Relaxed surfaces of BaMgS2 (Pnma)

Miller indices refer to the conventional cell with roughly a = 7.1 Å, b = 4.2 Å, c = 13.4 Å. A slab's termination, or an adsorbate's site, needn't be the most stable one. Unless it was free, the lattice is the bulk crystal's, which may come from another functional.

A (001) slab (4 Ba, 4 Mg and 8 S atoms), relaxed in r2SCAN:
16
Lattice="4.2293 0 0 0 7.1222 0 0 0 28.4504" pbc="T T F"
S 3.172 5.883 8.173
Mg 1.057 6.259 9.192
Ba 3.172 2.91 9.322
S 1.057 1.07 10.748
S 1.057 4.457 10.966
Ba 3.172 6.396 12.25
Mg 1.057 2.872 12.825
S 3.172 2.049 13.918
S 1.057 5.073 14.532
Mg 3.172 4.25 15.625
Ba 1.057 0.726 16.201
S 3.172 2.666 17.485
S 3.172 6.052 17.703
Ba 1.057 4.212 19.128
Mg 3.172 0.864 19.259
S 1.057 1.239 20.278

A (102) slab (12 Ba, 12 Mg and 24 S atoms), relaxed in r2SCAN with the first 16 atoms held:
48
Lattice="4.2293 0 0 0 19.526 0 0 0 29.405" pbc="T T F"
Ba 3.172 5.855 12.771
S 1.057 8.149 12.924
Ba 3.172 10.476 13.049
S 1.057 3.423 13.524
Mg 3.172 2.08 13.793
S 3.172 13.651 13.96
Mg 3.172 16.448 14.087
S 3.172 19.142 14.076
S 1.057 10.776 15.329
Mg 1.057 13.469 15.318
S 1.057 16.266 15.445
Mg 1.057 8.312 15.612
S 3.172 6.968 15.881
Ba 1.057 19.441 16.355
S 3.172 2.242 16.481
Ba 1.057 4.536 16.634
S 1.057 2.989 7.927
Ba 3.172 0.737 8.056
Ba 3.172 5.404 8.298
S 1.057 17.823 8.602
S 3.172 8.698 9.111
S 3.172 13.892 9.072
Mg 3.172 16.369 9.086
Mg 3.172 11.42 9.423
S 1.057 5.561 10.422
Mg 1.057 8.561 10.395
Mg 1.057 3.092 10.6
S 1.057 11.165 10.741
S 3.172 1.763 10.973
Ba 1.057 14.225 11.368
S 3.172 16.579 11.598
Ba 1.057 18.847 11.788
Ba 3.172 11.07 17.617
S 1.057 13.338 17.807
Ba 3.172 15.692 18.037
S 1.057 8.628 18.432
S 3.172 18.752 18.663
Mg 3.172 7.299 18.805
Mg 3.172 1.83 19.01
S 3.172 4.831 18.983
Mg 1.057 18.497 19.982
S 1.057 1.693 20.294
Mg 1.057 13.549 20.319
S 1.057 16.025 20.333
S 3.172 12.095 20.803
Ba 1.057 4.988 21.107
Ba 1.057 9.655 21.349
S 3.172 7.402 21.478

A (101) slab (8 Ba, 8 Mg and 16 S atoms), relaxed in r2SCAN with the first 12 atoms held:
32
Lattice="4.2293 0 0 0 15.1357 0 0 0 28.5754" pbc="T T F"
Ba 1.057 10.538 12.761
S 3.172 13.083 12.832
Mg 1.057 14.442 13.009
S 3.172 4.893 13.164
S 1.057 1.73 13.534
Mg 3.172 7.501 14.184
Mg 1.057 4.284 14.391
S 3.172 10.054 15.041
S 1.057 6.891 15.411
Mg 3.172 12.478 15.566
S 1.057 13.837 15.743
Ba 3.172 1.246 15.814
Mg 3.172 4.693 8.403
S 3.172 6.985 8.64
S 1.057 3.681 9.105
Mg 3.172 9.206 9.521
S 1.057 10.612 9.484
Ba 3.172 13.056 9.702
S 1.057 15.031 10.412
Ba 1.057 6.343 10.966
Ba 3.172 2.084 11.206
S 3.172 8.44 11.908
S 1.057 3.344 16.668
Ba 1.057 9.7 17.37
Ba 3.172 5.441 17.61
S 3.172 11.889 18.164
Ba 1.057 13.864 18.873
S 3.172 1.172 19.092
Mg 1.057 2.578 19.055
S 3.172 8.103 19.47
S 1.057 4.8 19.935
Mg 1.057 7.091 20.173

A (203) slab (16 Ba, 16 Mg and 32 S atoms), relaxed in r2SCAN with the first 18 atoms held:
64
Lattice="4.2293 0 0 0 34.205 0 0 0 27.7774" pbc="T T F"
S 1.057 10.852 12.029
S 3.172 27.802 12.968
Ba 1.057 13.865 13.382
Ba 3.172 5.377 13.462
Mg 3.172 30.553 13.492
S 3.172 16.15 13.838
Mg 1.057 22.282 13.842
Mg 3.172 1.494 13.935
S 1.057 2.862 13.86
S 1.057 7.626 13.939
S 3.172 20.914 13.918
S 1.057 24.761 13.913
S 3.172 33.22 13.865
Ba 1.057 18.399 14.316
Mg 1.057 27.428 14.286
Ba 3.172 9.911 14.395
S 1.057 30.179 14.81
S 3.172 12.924 15.748
Ba 3.172 1.18 8.028
S 1.057 3.369 8.234
S 3.172 29.148 8.163
Mg 3.172 26.844 8.344
S 1.057 32.936 8.325
Mg 3.172 31.51 8.624
Ba 3.172 5.701 8.966
S 1.057 25.954 9.208
S 3.172 8.647 10.153
Ba 1.057 28.902 10.567
Mg 1.057 3.036 10.875
Mg 3.172 11.372 10.876
Ba 3.172 20.18 10.861
S 3.172 13.83 11.015
S 3.172 1.666 11.079
S 1.057 5.472 11.109
S 1.057 17.73 11.055
S 3.172 31.149 11.096
S 1.057 22.323 11.167
Mg 3.172 16.247 11.336
Mg 1.057 8.368 11.421
Ba 3.172 24.626 11.512
Ba 1.057 33.395 11.598
Ba 3.172 24.586 16.18
Ba 1.057 33.355 16.266
Mg 1.057 7.529 16.441
Mg 3.172 15.408 16.356
S 3.172 1.453 16.611
S 3.172 6.046 16.723
S 3.172 18.304 16.668
S 1.057 22.11 16.698
S 1.057 26.832 16.681
S 1.057 9.946 16.762
Ba 1.057 3.596 16.916
Mg 1.057 12.404 16.901
Mg 3.172 20.74 16.903
Ba 3.172 29.079 17.21
S 1.057 15.129 17.624
S 3.172 32.027 18.57
Ba 1.057 18.075 18.811
Mg 1.057 26.471 19.153
Mg 1.057 31.137 19.434
S 3.172 20.407 19.543
S 3.172 25.045 19.453
S 1.057 28.833 19.615
Ba 1.057 22.596 19.75

A (101) slab (16 Ba, 16 Mg and 32 S atoms), relaxed in r2SCAN:
64
Lattice="8.4585 0 0 0 15.1357 0 0 0 28.6378" pbc="T T F"
Ba 5.267 6.418 8.339
Ba 3.111 1.721 8.389
S 7.274 8.532 8.784
S 3.229 8.483 8.869
S 3.202 13.422 9.312
Ba 1.005 10.465 9.655
S 3.257 4.492 9.847
Ba 5.264 10.616 9.776
S 7.421 13.041 9.909
S 0.967 1.457 10.209
S 5.378 1.49 10.203
S 7.294 5 10.247
Mg 1.084 14.213 10.295
Mg 5.301 14.229 10.306
Mg 7.396 7.519 11.03
Mg 5.302 3.901 11.064
Mg 1.096 4.587 11.052
Mg 3.175 7.866 11.204
S 3.12 10.269 12.04
S 7.415 10.069 12.062
S 1.126 6.967 12.254
S 5.215 7.095 12.352
Ba 3.152 1.249 12.543
Ba 7.428 1.241 12.529
Mg 7.424 12.446 12.574
S 1.111 13.827 12.812
S 5.241 13.795 12.794
Mg 3.159 12.457 12.992
S 1.075 3.404 13.282
S 5.271 3.298 13.453
Ba 3.21 5.548 14.311
Ba 7.365 5.53 14.259
Ba 1.019 9.587 14.326
Ba 5.323 9.606 14.379
S 7.417 11.838 15.185
S 3.155 11.731 15.356
Mg 1.07 2.679 15.645
S 3.119 1.309 15.825
S 7.447 1.341 15.843
Mg 5.264 2.689 16.063
Ba 1.077 13.887 16.095
Ba 5.259 13.895 16.109
S 7.473 8.041 16.286
S 3.103 8.169 16.384
S 1.11 4.866 16.598
S 5.273 5.066 16.576
Mg 1.054 7.269 17.434
Mg 5.292 7.616 17.608
Mg 3.133 10.549 17.585
Mg 7.386 11.235 17.574
Mg 3.145 0.922 18.342
Mg 7.387 0.907 18.332
S 5.394 10.136 18.391
S 7.31 13.646 18.435
S 3.262 13.679 18.429
S 5.267 2.095 18.729
S 0.972 10.643 18.791
Ba 7.423 4.52 18.862
Ba 3.224 4.671 18.982
S 1.028 1.713 19.325
S 1 6.653 19.769
S 5.414 6.603 19.854
Ba 1.118 13.415 20.249
Ba 7.421 8.717 20.298
